Relaxed point defects in Sr3P4 (Fdd2)

Each is one defect in a periodic cell, named by the atoms that it adds and removes. Nearby atoms may have rearranged, and its site needn't be the most stable one. Unless it was free, the lattice is the bulk crystal's, which may come from another functional.

One Sr vacancy (P32Sr23, charge -2), relaxed in r2SCAN+rVV10:
55
Lattice="0 0 11.6647 7.1279 -8.6671 5.8324 7.1279 8.6671 5.8324" pbc="T T T"
P 1.134 -0.037 2.928
P 4.684 4.285 4.331
P 2.257 -1.358 4.364
Sr 3.553 1.389 4.376
P 5.786 5.582 5.74
Sr 7.103 -2.892 5.826
P 5.978 0.017 5.818
P 4.87 1.337 7.227
Sr 3.547 4.296 7.242
P 4.732 -4.317 7.27
Sr 3.502 -1.418 7.321
Sr 7.182 -5.813 8.655
P 5.858 -3.008 8.675
Sr 7.122 0 8.727
P 8.399 3.01 8.687
Sr 7.075 5.812 8.653
P 1.128 -0.056 8.812
P 11.945 1.366 10.135
P 9.518 -4.381 10.172
Sr 3.587 -4.331 10.173
P 2.311 -1.366 10.154
Sr 10.686 4.324 10.172
P 4.733 4.374 10.169
Sr 10.756 -1.408 10.251
Sr 3.497 1.41 10.259
P 8.391 -5.685 11.6
P 5.977 0.016 11.645
P 8.285 -0.021 11.645
P 5.858 5.685 11.588
Sr 7.1 -2.926 11.664
Sr 7.166 2.93 11.664
P 4.698 -4.29 13.102
Sr 3.419 -1.386 13.095
P 9.383 -1.338 13.072
P 4.881 1.341 13.062
Sr 10.835 1.385 13.094
P 9.556 4.283 13.108
Sr 3.593 4.359 13.079
P 5.802 -2.974 14.507
Sr 7.126 -0.005 14.544
P 8.452 2.972 14.527
P 13.125 0.029 14.59
Sr 7.139 -5.791 14.657
Sr 7.126 5.788 14.662
P 9.567 -4.287 15.996
Sr 10.697 -1.387 16.036
P 12.005 1.355 16.015
P 8.464 -5.576 17.418
P 8.284 -0.019 17.486
Sr 14.25 -0.004 17.509
Sr 7.159 2.9 17.487
P 9.392 -1.333 18.907
P 9.523 4.314 18.935
Sr 10.75 1.424 18.985
P 13.125 0.043 20.473

One Sr vacancy (P32Sr23, charge -1, atomic moments summing to 0.5 μB), relaxed in r2SCAN+rVV10:
55
Lattice="0 0 11.6647 7.1279 -8.6671 5.8324 7.1279 8.6671 5.8324" pbc="T T T"
P 1.131 -0.043 2.925
Sr 3.557 -4.312 4.348
P 4.69 4.285 4.333
P 2.237 -1.367 4.368
Sr 3.56 1.387 4.368
P 5.794 5.591 5.735
Sr 7.106 -2.892 5.823
P 5.978 0.018 5.824
P 4.865 1.334 7.232
Sr 3.555 4.302 7.245
P 4.722 -4.308 7.27
Sr 3.512 -1.421 7.277
Sr 7.192 -5.808 8.646
P 5.818 -2.997 8.686
Sr 7.126 -0.003 8.727
P 8.439 2.993 8.703
Sr 7.066 5.803 8.656
P 1.144 -0.05 8.808
P 9.522 -4.386 10.175
P 2.261 -1.366 10.162
P 12.006 1.382 10.165
P 4.734 4.381 10.182
Sr 10.741 -1.422 10.262
Sr 3.511 1.424 10.265
P 8.395 -5.691 11.599
P 5.975 0.018 11.642
P 8.282 -0.029 11.644
P 5.862 5.694 11.594
Sr 7.102 -2.925 11.657
Sr 7.16 2.925 11.661
Sr 7.125 8.661 11.684
P 4.696 -4.279 13.111
Sr 3.43 -1.378 13.095
P 9.382 -1.342 13.072
P 4.88 1.338 13.06
Sr 10.805 1.378 13.098
P 9.556 4.273 13.116
Sr 3.58 4.354 13.08
P 5.794 -2.959 14.509
Sr 7.122 -0.009 14.542
P 8.46 2.96 14.526
Sr 7.161 -5.76 14.632
P 13.123 0.032 14.587
Sr 7.111 5.765 14.636
P 9.568 -4.29 15.993
Sr 10.69 -1.389 16.031
P 12.023 1.366 16.014
Sr 10.705 4.313 16.014
P 8.463 -5.584 17.405
P 8.283 -0.021 17.486
Sr 7.158 2.897 17.489
P 9.398 -1.329 18.906
Sr 10.74 1.424 18.946
P 9.528 4.304 18.94
P 13.115 0.044 20.497

One interstitial Sr atom (P32Sr25, charge +2), loosely relaxed in r2SCAN+rVV10:
57
Lattice="0 0 11.6647 7.1279 -8.6671 5.8324 7.1279 8.6671 5.8324" pbc="T T T"
P 1.171 -0.046 2.903
P 2.29 -1.366 4.319
P 4.688 4.369 4.286
Sr 3.576 1.408 4.442
P 5.812 5.733 5.657
Sr 7.082 -2.915 5.806
Sr 0.117 0.043 5.767
P 5.98 0.076 5.866
Sr 7.166 2.969 5.867
P 4.773 -4.35 7.304
Sr 3.641 -1.436 7.271
P 4.886 1.385 7.266
Sr 3.606 4.281 7.275
Sr 7.166 -5.78 8.749
P 5.894 -3.014 8.677
Sr 7.116 0.049 8.8
P 1.452 0.079 8.758
P 8.42 3 8.754
Sr 7.107 5.752 8.786
P 12.014 1.089 9.988
Sr 3.687 -4.38 10.229
P 9.511 -4.311 10.176
P 2.446 -1.307 10.198
Sr 3.678 1.451 10.221
Sr 10.713 4.285 10.215
P 4.68 4.362 10.222
Sr 10.422 -1.442 10.777
P 8.438 -5.632 11.605
Sr 0.07 -0.005 11.619
Sr 7.032 -2.909 11.707
P 5.974 0.024 11.705
P 5.783 5.672 11.662
P 8.201 0.022 11.841
Sr 7.183 2.947 11.758
P 4.874 1.331 13.099
Sr 3.501 3.949 13.051
P 9.626 4.256 13.148
P 4.675 -4.279 13.162
Sr 3.527 -1.414 13.15
Sr 10.739 1.4 13.218
P 9.22 -1.359 13.321
Sr 7.199 -5.66 14.531
P 5.79 -2.972 14.554
P 13.128 -0.015 14.577
P 8.518 2.966 14.609
Sr 7.034 0.053 14.667
Sr 7.518 5.747 14.703
P 9.531 -4.342 16.028
P 12.039 1.296 16.007
Sr 10.613 -1.405 16.052
P 8.357 -5.7 17.365
P 8.237 0.056 17.508
P 9.245 -1.323 18.899
Sr 10.676 1.504 18.933
P 9.514 4.327 18.984
Sr 11.726 -1.884 19.845
P 13.507 0.173 20.277

One interstitial P atom (P33Sr24, charge +1), loosely relaxed in r2SCAN+rVV10:
57
Lattice="0 0 11.6647 7.1279 -8.6671 5.8324 7.1279 8.6671 5.8324" pbc="T T T"
P 1.139 0.007 2.941
P 4.585 4.333 4.314
P 2.196 -1.33 4.36
Sr 3.543 1.387 4.386
Sr 7.026 -2.904 5.832
P 5.927 0.025 5.813
Sr 7.11 2.915 5.849
P 5.63 5.685 5.77
P 4.823 1.333 7.231
P 4.636 -4.285 7.29
Sr 3.445 -1.399 7.319
Sr 3.529 4.154 7.322
Sr 7.116 -5.689 8.734
P 5.741 -2.955 8.688
Sr 7.055 0.011 8.721
P 8.339 3.031 8.705
P 1.065 -0.008 8.765
Sr 7.009 5.801 8.8
Sr 10.565 -1.354 10.031
P 11.909 1.407 10.11
P 9.466 -4.343 10.211
P 2.128 -1.344 10.2
Sr 3.497 1.396 10.246
P 4.66 4.293 10.239
Sr 10.627 4.368 10.19
P 8.367 -5.672 11.598
Sr 6.979 -2.942 11.632
P 8.226 -0.03 11.641
P 5.758 5.657 11.624
P 5.927 0.013 11.661
Sr 14.127 0.059 11.672
Sr 7.118 2.926 11.67
P 11.469 -1.549 12.957
P 4.631 -4.268 13.12
P 9.281 -1.51 13.109
Sr 3.444 -1.395 13.132
P 4.841 1.329 13.068
Sr 10.677 1.457 13.132
P 9.47 4.324 13.127
P 5.752 -2.941 14.52
Sr 7.016 5.774 14.547
Sr 7.08 -5.709 14.583
Sr 7.078 0.01 14.585
P 8.358 3.013 14.552
P 13.113 0.184 14.668
P 9.494 -4.368 16.034
Sr 10.612 4.377 16.027
Sr 10.672 -1.423 16.081
P 11.947 1.434 16.054
P 8.347 -5.658 17.447
P 8.224 -0.008 17.475
Sr 14.204 0.026 17.508
Sr 10.615 -4.357 18.914
P 9.312 -1.323 18.887
Sr 10.649 1.468 18.95
P 9.456 4.342 18.96
P 13.037 0.064 20.406

One interstitial P atom (P33Sr24, charge +3), relaxed in r2SCAN+rVV10:
57
Lattice="0 0 11.6647 7.1279 -8.6671 5.8324 7.1279 8.6671 5.8324" pbc="T T T"
P 1.152 -0.027 2.895
Sr 3.578 -4.321 4.328
P 2.256 -1.31 4.318
Sr 3.653 1.371 4.398
P 4.58 4.609 4.366
Sr 7.1 -2.948 5.838
P 5.821 5.643 5.758
P 5.966 -0.04 5.866
Sr 7.156 2.859 5.889
P 4.86 1.356 7.204
P 4.641 -4.315 7.293
Sr 3.497 -1.391 7.293
Sr 7.155 -5.741 8.695
P 5.769 -3.011 8.666
P 1.158 0.016 8.738
Sr 7.113 0.03 8.711
P 8.461 3.002 8.679
Sr 7.108 5.777 8.72
Sr 10.627 -1.287 10.126
P 12.01 1.392 10.147
P 9.512 -4.501 10.224
P 2.259 -1.305 10.162
Sr 3.607 1.45 10.174
P 4.709 4.395 10.182
Sr 7.203 3.013 11.482
P 5.836 5.755 11.528
P 8.417 -5.698 11.641
Sr 7.06 -2.913 11.655
P 8.274 -0.007 11.666
P 6.049 0.11 11.655
P 9.394 -1.363 13.001
P 4.705 -4.299 13.08
Sr 10.675 -4.336 13.127
Sr 3.512 -1.414 13.125
Sr 10.756 1.392 13.064
P 9.502 4.324 13.09
P 4.999 1.418 13.176
P 5.8 -2.981 14.49
P 13.122 0.077 14.532
P 6.242 2.845 14.456
Sr 7.096 5.837 14.516
Sr 7.162 -5.715 14.613
Sr 7.129 -0.191 14.615
P 8.411 2.804 14.586
P 11.987 1.365 15.938
P 9.552 -4.337 16.032
Sr 10.651 -1.387 16.021
Sr 10.634 4.373 16.037
Sr 7.165 -8.588 17.467
P 8.498 -5.671 17.47
P 8.255 -0.063 17.501
Sr 14.223 0.02 17.463
Sr 10.723 -4.243 18.914
P 9.356 -1.348 18.935
Sr 10.738 1.429 18.932
P 9.533 4.317 18.923
P 13.123 0.073 20.41

One interstitial P atom (P33Sr24, charge -1), loosely relaxed in r2SCAN+rVV10:
57
Lattice="0 0 11.6647 7.1279 -8.6671 5.8324 7.1279 8.6671 5.8324" pbc="T T T"
Sr 0.051 -0.002 0.044
P 1.154 -0.04 2.96
P 2.249 -1.365 4.376
Sr 3.558 1.411 4.418
P 4.734 4.286 4.433
P 5.837 0.003 5.824
P 5.838 5.678 5.782
Sr 7.071 -2.927 5.857
Sr 7.133 2.876 5.888
P 4.717 -4.331 7.32
Sr 3.519 -1.44 7.341
P 4.807 1.325 7.287
P 5.82 -2.995 8.724
Sr 7.07 -0.007 8.738
P 8.434 2.97 8.731
Sr 7.111 5.743 8.749
Sr 7.19 -5.743 8.768
P 1.241 -0.036 8.887
P 4.736 4.22 10.09
P 9.572 -4.366 10.22
Sr 10.672 -1.416 10.208
Sr 10.694 4.308 10.221
P 2.352 -1.382 10.267
Sr 3.602 1.399 10.273
P 12.053 1.386 10.287
P 5.842 5.54 11.493
P 8.408 -5.647 11.636
Sr 7.144 -8.635 11.696
Sr 7.101 -2.917 11.701
P 8.294 -0.056 11.692
P 5.989 0.008 11.702
Sr 7.189 2.876 11.698
Sr 10.686 -4.333 13.11
P 9.389 -1.364 13.128
P 4.878 1.338 13.104
Sr 3.641 4.402 13.137
P 4.718 -4.342 13.153
Sr 3.552 -1.433 13.195
Sr 10.728 1.382 13.174
P 9.552 4.269 13.156
Sr 7.238 -5.691 14.634
P 5.815 -3.002 14.559
Sr 7.123 -0.011 14.598
P 13.121 0.028 14.605
P 8.455 2.941 14.571
Sr 7.206 5.735 14.673
P 12.016 1.371 15.991
P 9.576 -4.365 16.064
Sr 10.707 4.304 16.061
Sr 10.719 -1.427 16.153
P 8.469 -5.655 17.513
P 8.161 -0.049 17.505
P 9.269 -1.311 18.906
Sr 10.703 1.349 18.977
P 9.547 4.287 18.984
P 12.271 -1.309 19.284
P 13.195 0.259 20.435

One interstitial P atom (P33Sr24, charge -3), loosely relaxed in r2SCAN+rVV10:
57
Lattice="0 0 11.6647 7.1279 -8.6671 5.8324 7.1279 8.6671 5.8324" pbc="T T T"
P 1.153 -0.036 2.924
P 2.263 -1.335 4.359
Sr 3.55 1.424 4.424
P 4.778 4.288 4.431
P 5.855 0.035 5.815
P 5.848 5.652 5.816
Sr 7.068 -2.928 5.852
Sr 0.041 0.049 5.907
Sr 7.158 2.884 5.869
P 4.762 -4.323 7.332
Sr 3.574 -1.439 7.338
P 4.818 1.357 7.267
P 5.896 -3 8.701
Sr 7.061 0.02 8.748
P 8.385 2.981 8.715
Sr 7.178 -5.753 8.768
P 1.462 -0.067 8.84
Sr 7.113 5.753 8.758
P 4.743 4.266 10.125
P 9.563 -4.37 10.233
Sr 3.601 -4.35 10.214
Sr 10.705 -1.434 10.186
Sr 10.664 4.335 10.226
P 2.455 -1.399 10.281
Sr 3.623 1.413 10.268
P 11.845 1.455 10.326
P 8.377 -5.641 11.646
Sr 0.018 -0.001 11.574
P 5.926 5.55 11.564
Sr 7.119 -2.907 11.718
P 8.319 -0.06 11.696
P 5.957 -0.011 11.715
Sr 7.184 2.845 11.724
Sr 10.681 -4.341 13.114
P 9.422 -1.348 13.131
P 4.854 1.325 13.125
Sr 3.65 4.396 13.142
P 4.744 -4.356 13.151
Sr 3.56 -1.464 13.183
Sr 10.714 1.423 13.187
P 9.521 4.309 13.163
P 5.856 -3.045 14.567
Sr 7.134 -0.009 14.593
P 13.11 0.018 14.6
P 8.416 2.999 14.586
Sr 7.174 -5.834 14.662
Sr 7.189 5.834 14.693
P 12.013 1.384 15.979
P 9.552 -4.36 16.059
Sr 10.743 -1.42 16.213
P 8.46 -5.648 17.503
P 8.189 -0.051 17.516
P 9.216 -1.341 18.942
P 12.225 -1.426 19.018
Sr 10.698 1.349 18.989
P 9.53 4.288 18.989
P 12.953 0.161 20.521

One interstitial P atom (P33Sr24, charge +2, atomic moments summing to 0.5 μB), loosely relaxed in r2SCAN+rVV10:
57
Lattice="0 0 11.6647 7.1279 -8.6671 5.8324 7.1279 8.6671 5.8324" pbc="T T T"
P 1.122 -0.079 2.946
P 4.576 4.385 4.347
P 2.198 -1.35 4.358
Sr 3.552 1.402 4.388
Sr 7.015 -2.906 5.825
P 5.92 0.026 5.809
P 5.622 5.718 5.834
Sr 7.109 2.914 5.855
P 4.821 1.34 7.223
P 4.63 -4.276 7.297
Sr 3.453 -1.391 7.334
Sr 3.508 4.143 7.332
Sr 7.12 -5.655 8.703
P 5.74 -2.951 8.698
Sr 7.045 0.013 8.719
P 8.346 3.031 8.708
P 1.065 -0.006 8.764
Sr 6.984 5.748 8.789
Sr 10.553 -1.342 10.029
P 11.909 1.41 10.101
P 9.467 -4.346 10.217
P 2.123 -1.339 10.203
Sr 3.515 1.392 10.233
P 4.656 4.295 10.243
Sr 10.646 4.359 10.188
P 8.357 -5.687 11.58
Sr 6.983 -2.945 11.629
P 8.241 -0.022 11.643
P 5.76 5.676 11.602
P 5.958 0.013 11.672
Sr 14.135 0.082 11.657
Sr 7.119 2.934 11.673
P 11.485 -1.529 12.982
P 4.627 -4.266 13.103
P 9.308 -1.524 13.128
Sr 3.461 -1.408 13.106
P 4.851 1.323 13.064
Sr 10.665 1.481 13.097
P 9.466 4.335 13.126
P 5.754 -2.956 14.505
P 8.356 3.019 14.549
Sr 7.083 -5.713 14.584
Sr 7.097 0.02 14.592
P 13.132 0.239 14.637
Sr 7.014 5.779 14.552
P 9.493 -4.379 16.044
P 11.933 1.382 16.029
Sr 10.592 4.394 16.027
Sr 10.627 -1.45 16.098
P 8.371 -5.67 17.467
P 8.219 -0.013 17.476
Sr 14.203 0.008 17.518
Sr 10.63 -4.33 18.921
P 9.299 -1.328 18.892
Sr 10.637 1.458 18.956
P 9.46 4.326 18.956
P 13.036 0.061 20.407

Sr in place of one P atom (P31Sr25, charge +1), loosely relaxed in r2SCAN+rVV10:
56
Lattice="0 0 11.6647 7.1279 -8.6671 5.8324 7.1279 8.6671 5.8324" pbc="T T T"
P 1.198 -0.054 2.922
Sr 3.582 -4.258 4.316
P 2.281 -1.389 4.315
Sr 3.606 1.382 4.285
P 4.811 4.235 4.365
P 5.933 -0.017 5.746
Sr 7.046 -2.914 5.824
P 5.975 5.549 5.763
Sr 0.072 -0.018 5.865
P 4.731 1.313 7.095
P 4.748 -4.38 7.268
Sr 3.475 -1.475 7.251
Sr 6.739 -0.082 8.64
P 5.75 -3.019 8.68
Sr 7.21 -5.729 8.821
P 1.125 -0.051 8.775
P 8.382 2.936 8.784
Sr 7.08 5.73 8.777
P 2.263 -1.374 10.137
P 9.627 -4.425 10.23
Sr 10.906 -1.63 10.225
P 11.954 1.303 10.216
Sr 3.524 1.457 10.207
P 4.599 4.479 10.228
Sr 9.004 1.033 11.051
P 6.019 0.277 11.53
P 8.45 -5.643 11.646
Sr 7.202 -2.802 11.672
Sr 0.029 -0.016 11.687
P 5.628 5.859 11.669
Sr 6.801 3.209 11.8
P 9.576 -1.25 12.936
Sr 3.555 -1.418 13.038
P 4.741 1.37 13.015
P 9.572 4.102 12.99
P 4.694 -4.363 13.081
Sr 10.706 -4.229 13.123
Sr 11.022 1.387 13.424
P 5.818 -2.997 14.433
Sr 7.12 -0.059 14.382
P 8.455 2.845 14.435
Sr 7.136 -5.759 14.558
Sr 7.142 5.694 14.603
P 13.211 -0.005 14.686
Sr 10.564 -1.35 15.981
Sr 10.667 4.272 16.01
P 9.446 -4.308 16.056
P 12.118 1.346 16.122
P 8.335 -5.662 17.435
P 8.238 -0.07 17.548
Sr 7.175 2.815 17.505
Sr 10.56 -4.282 18.96
Sr 10.707 1.348 18.983
P 9.531 4.242 18.978
P 9.209 -1.314 19.127
P 13.097 -0.02 20.447

Sr in place of one P atom (P31Sr25, charge +3), loosely relaxed in r2SCAN+rVV10:
56
Lattice="0 0 11.6647 7.1279 -8.6671 5.8324 7.1279 8.6671 5.8324" pbc="T T T"
P 1.145 0.115 2.987
Sr 3.995 1.461 3.976
P 4.738 4.398 4.325
Sr 3.475 -4.19 4.375
P 2.184 -1.084 4.525
P 5.958 0.03 5.739
P 5.841 5.722 5.725
Sr 7.085 -2.843 5.824
Sr 1.622 1.608 6.093
P 4.697 1.391 7.074
P 4.727 -4.298 7.281
Sr 3.549 -1.444 7.316
Sr 7.24 -5.597 8.577
Sr 7.084 0.079 8.645
P 5.83 -2.933 8.666
P 1.068 0.054 8.717
P 8.391 3.077 8.691
Sr 7.088 5.817 8.755
Sr 10.601 -1.471 10.122
P 2.214 -1.264 10.109
P 4.618 4.251 10.051
Sr 3.625 -4.332 10.2
P 11.893 1.292 10.209
Sr 3.567 1.428 10.153
P 9.598 -4.539 10.337
P 6.029 -0.015 11.537
P 5.71 5.434 11.496
Sr 7.083 -2.891 11.629
P 8.323 -0.029 11.576
Sr 7.241 2.872 11.644
Sr 14.214 0 11.688
Sr 6.622 7.986 11.835
P 4.934 1.316 12.901
P 9.415 -1.333 13.018
P 4.7 -4.242 13.132
Sr 10.765 -4.15 13.063
Sr 3.49 -1.361 13.084
Sr 10.772 1.414 13.126
P 9.567 4.286 13.129
P 5.783 -2.898 14.524
Sr 7.183 -0.009 14.464
P 8.512 2.945 14.561
Sr 7.168 5.688 14.637
P 13.158 0.223 14.799
Sr 6.887 -5.684 14.896
P 9.475 -4.352 15.952
Sr 10.599 -1.416 15.978
P 12.571 1.688 16.416
P 8.447 -5.648 17.438
P 8.249 0.043 17.43
Sr 7.167 2.966 17.501
P 9.398 -1.261 18.824
Sr 10.64 -4.266 18.931
Sr 10.672 1.507 19
P 9.52 4.403 18.963
P 13.05 0.064 20.449

Sr in place of one P atom (P31Sr25, charge -1), loosely relaxed in r2SCAN+rVV10:
56
Lattice="0 0 11.6647 7.1279 -8.6671 5.8324 7.1279 8.6671 5.8324" pbc="T T T"
P 1.173 -0.061 2.909
P 2.278 -1.388 4.299
Sr 3.582 1.378 4.297
P 4.834 4.219 4.377
Sr 7.037 -2.922 5.843
P 5.891 -0.013 5.763
P 5.977 5.522 5.805
Sr 0.064 -0.038 5.873
P 4.698 1.317 7.116
P 4.71 -4.365 7.291
Sr 3.477 -1.496 7.264
Sr 6.721 -0.132 8.602
P 5.795 -3.031 8.702
Sr 7.187 -5.739 8.822
P 1.233 -0.035 8.77
P 8.342 2.927 8.767
Sr 7.074 5.732 8.773
P 9.623 -4.421 10.235
Sr 10.973 -1.643 10.227
P 2.291 -1.378 10.166
Sr 3.538 1.441 10.221
Sr 10.674 4.318 10.215
P 4.626 4.432 10.228
P 11.845 1.354 10.288
Sr 8.953 0.789 10.883
P 8.423 -5.642 11.636
P 6.024 0.241 11.576
Sr 7.189 -2.8 11.713
P 5.652 5.833 11.68
Sr 6.883 3.167 11.807
P 9.569 -1.298 12.979
P 4.735 1.382 13.049
P 4.688 -4.36 13.116
Sr 10.693 -4.262 13.126
Sr 3.561 -1.424 13.062
P 9.51 4.285 13.122
Sr 10.958 1.405 13.367
Sr 7.135 -0.042 14.401
P 8.432 2.86 14.445
P 5.805 -3.016 14.5
Sr 7.098 -5.811 14.606
Sr 7.167 5.721 14.631
P 13.174 0.001 14.663
Sr 10.589 -1.374 15.985
Sr 10.668 4.279 16.008
P 9.463 -4.324 16.059
P 12.098 1.344 16.121
Sr 7.141 -8.644 17.461
P 8.356 -5.648 17.464
P 8.254 -0.085 17.541
Sr 7.172 2.791 17.506
Sr 10.593 -4.296 18.962
Sr 10.743 1.347 19.004
P 9.525 4.236 18.991
P 9.258 -1.306 19.103
P 13.17 -0.036 20.43

Sr in place of one P atom (P31Sr25, charge -3), loosely relaxed in r2SCAN+rVV10:
56
Lattice="0 0 11.6647 7.1279 -8.6671 5.8324 7.1279 8.6671 5.8324" pbc="T T T"
P 1.539 0.115 3.162
Sr 3.523 -4.232 4.189
Sr 4.033 1.376 4.264
P 4.742 4.4 4.34
P 2.43 -1.333 4.565
P 6.237 -0.179 5.534
P 5.829 5.719 5.745
Sr 7.168 -2.873 5.916
Sr 6.984 2.889 5.947
Sr 7.058 8.583 5.969
P 4.69 -4.294 7.237
Sr 3.641 -1.305 7.33
P 4.124 1.759 7.365
Sr 6.934 0.25 8.473
Sr 7.09 -5.88 8.702
P 5.818 -3.024 8.682
P 1.038 0.026 8.725
P 8.242 3.068 8.75
Sr 7.142 5.918 8.797
Sr 10.605 -1.448 10.084
P 2.217 -1.253 10.153
P 11.906 1.25 10.194
P 4.662 4.31 10.215
P 9.612 -4.477 10.307
Sr 3.504 1.479 10.263
Sr 7.215 -2.753 11.41
P 5.987 0.068 11.501
P 8.305 0.071 11.484
Sr 6.821 8.157 11.488
P 5.76 5.556 11.637
Sr 7.195 2.922 11.657
Sr 8.511 -6.674 12.123
P 5.878 -4.887 12.701
P 9.427 -1.26 12.873
P 4.954 1.283 13.023
Sr 10.622 1.465 13.088
P 9.536 4.377 13.127
Sr 10.719 -4.015 13.18
Sr 3.552 -1.474 13.195
P 5.922 -3.153 14.277
Sr 7.209 -0.187 14.417
P 12.606 -0.036 14.507
P 8.423 3.019 14.534
Sr 7.148 5.744 14.642
Sr 7.017 -5.777 15.169
Sr 10.58 -1.425 16.064
P 12.073 1.406 16.102
Sr 10.733 4.253 16.143
P 9.494 -4.311 16.191
P 8.44 0.106 17.397
P 8.488 -5.674 17.676
P 9.394 -1.224 18.916
P 9.275 4.375 18.93
Sr 10.686 -4.287 19.038
Sr 10.722 1.642 18.991
P 13.045 -0.02 20.401

Sr in place of one P atom (P31Sr25, charge +2, atomic moments summing to 0.5 μB), relaxed in r2SCAN+rVV10:
56
Lattice="0 0 11.6647 7.1279 -8.6671 5.8324 7.1279 8.6671 5.8324" pbc="T T T"
Sr 0.024 -0.021 0.02
P 1.198 -0.068 2.92
Sr 3.586 -4.24 4.321
P 2.276 -1.393 4.317
Sr 3.581 1.377 4.326
P 4.797 4.236 4.356
Sr 7.042 -2.937 5.829
P 5.926 -0.024 5.764
P 5.947 5.554 5.754
Sr 0.071 -0.017 5.865
P 4.753 1.313 7.122
P 4.743 -4.375 7.282
Sr 3.467 -1.481 7.251
Sr 6.787 -0.105 8.644
P 5.745 -3.014 8.698
Sr 7.214 -5.732 8.812
P 1.121 -0.051 8.777
P 8.38 2.935 8.78
Sr 7.072 5.734 8.759
P 2.275 -1.363 10.14
Sr 3.518 1.476 10.123
P 9.621 -4.431 10.225
Sr 10.885 -1.623 10.194
P 11.954 1.309 10.214
P 4.594 4.496 10.226
Sr 9.045 1.107 11.056
P 8.455 -5.657 11.642
P 6.009 0.246 11.598
Sr 7.178 -2.852 11.668
P 5.63 5.87 11.662
Sr 6.817 3.252 11.757
P 9.526 -1.221 12.89
P 4.793 1.383 13.014
P 9.569 4.092 12.984
P 4.692 -4.363 13.088
Sr 10.69 -4.222 13.115
Sr 3.539 -1.439 13.06
Sr 11.037 1.396 13.425
P 5.818 -2.997 14.44
P 8.436 2.827 14.407
Sr 7.156 -0.109 14.465
Sr 7.132 -5.759 14.568
Sr 7.145 5.697 14.602
P 13.211 0 14.682
Sr 10.568 -1.343 15.997
Sr 10.645 4.258 16.014
P 9.449 -4.316 16.051
P 12.121 1.347 16.121
P 8.393 -5.685 17.453
P 8.23 -0.069 17.536
Sr 7.168 2.822 17.508
Sr 10.561 -4.246 18.963
Sr 10.714 1.349 18.975
P 9.531 4.239 18.98
P 9.215 -1.324 19.086
P 13.097 -0.016 20.45

P in place of one Sr atom (P33Sr23, charge +1), loosely relaxed in r2SCAN+rVV10:
56
Lattice="0 0 11.6647 7.1279 -8.6671 5.8324 7.1279 8.6671 5.8324" pbc="T T T"
P 1.122 -0.093 2.912
P 2.253 -1.39 4.337
Sr 3.521 1.416 4.281
Sr 3.586 -4.343 4.354
P 4.694 4.351 4.356
P 5.952 -0.048 5.837
P 5.818 5.666 5.774
Sr 7.145 -3.005 5.876
P 4.816 1.327 7.195
P 4.726 -4.343 7.273
Sr 3.487 -1.43 7.253
P 1.147 -0.04 8.71
Sr 7.167 0.081 8.722
P 8.449 2.98 8.706
Sr 7.081 5.711 8.735
P 6.031 -3.497 8.827
P 6.884 -5.604 9.47
P 9.594 -4.236 10.101
P 2.271 -1.326 10.148
P 12.02 1.363 10.124
P 4.729 4.358 10.128
Sr 10.693 -1.378 10.212
Sr 3.61 1.426 10.172
P 8.193 -5.619 11.301
P 5.993 0.044 11.636
P 5.777 5.663 11.61
Sr 7.084 -2.834 11.69
P 8.298 0.011 11.651
Sr 7.16 2.939 11.683
Sr 7.102 8.52 11.65
Sr 10.663 -4.317 13.034
P 4.878 1.344 13.048
P 4.706 -4.292 13.102
Sr 3.51 -1.406 13.119
P 9.411 -1.297 13.069
Sr 10.793 1.435 13.11
P 9.543 4.311 13.191
Sr 7.132 -5.758 14.522
P 5.82 -2.983 14.512
P 8.459 2.95 14.55
Sr 7.114 -0.024 14.553
P 13.129 0.007 14.619
Sr 7.084 5.737 14.615
P 9.566 -4.356 15.891
P 12.367 1.675 15.939
Sr 10.635 -1.448 16.024
Sr 10.627 4.372 16.056
P 8.467 -5.651 17.284
Sr 7.202 -8.501 17.518
P 8.257 -0.034 17.465
Sr 7.134 2.907 17.499
Sr 10.622 -4.391 18.878
P 9.403 -1.306 18.884
P 9.534 4.306 18.948
Sr 10.736 1.454 18.971
P 13.119 0.012 20.406

P in place of one Sr atom (P33Sr23, charge +3), relaxed in r2SCAN+rVV10:
56
Lattice="0 0 11.6647 7.1279 -8.6671 5.8324 7.1279 8.6671 5.8324" pbc="T T T"
P 1.125 -0.084 2.94
Sr 3.629 1.256 4.276
P 2.197 -1.401 4.38
P 4.62 4.602 4.443
P 5.844 5.72 5.805
P 5.98 -0.072 5.878
P 4.842 1.352 7.169
P 4.709 -4.342 7.319
Sr 3.451 -1.387 7.258
Sr 3.616 4.352 7.33
P 6.203 -5.573 8.547
P 1.136 -0.01 8.73
Sr 7.15 0.105 8.738
P 8.43 2.97 8.703
P 5.986 -3.351 8.814
Sr 7.08 5.717 8.82
P 2.263 -1.339 10.132
Sr 10.612 -1.3 10.127
P 9.571 -4.688 10.235
Sr 3.594 1.433 10.203
P 12.009 1.383 10.161
Sr 10.67 4.315 10.181
P 4.733 4.366 10.238
Sr 7.115 -8.616 11.635
P 8.252 -0.085 11.643
P 8.531 -5.724 11.734
P 5.974 -0.014 11.651
Sr 7.12 2.901 11.68
P 5.792 5.685 11.682
Sr 7.079 -2.97 11.755
P 9.39 -1.416 13.036
P 4.688 -4.294 13.125
Sr 3.476 -1.425 13.131
P 4.896 1.296 13.077
Sr 10.723 1.289 13.066
P 9.582 4.158 13.166
P 5.771 -2.979 14.548
P 8.396 2.968 14.546
Sr 7.169 -5.717 14.619
Sr 7.134 -0.112 14.568
P 13.114 -0.02 14.615
Sr 7.056 5.79 14.558
P 12.234 1.651 15.777
P 9.579 -4.34 16
Sr 10.654 -1.446 16.071
Sr 10.579 4.42 16.08
P 8.467 -5.641 17.382
Sr 7.211 -8.483 17.537
Sr 7.168 -2.969 17.523
P 8.271 -0.046 17.485
Sr 7.162 2.885 17.514
P 9.389 -1.306 18.924
Sr 10.627 -4.408 18.962
Sr 10.734 1.465 18.971
P 9.512 4.296 18.958
P 13.115 0.06 20.422
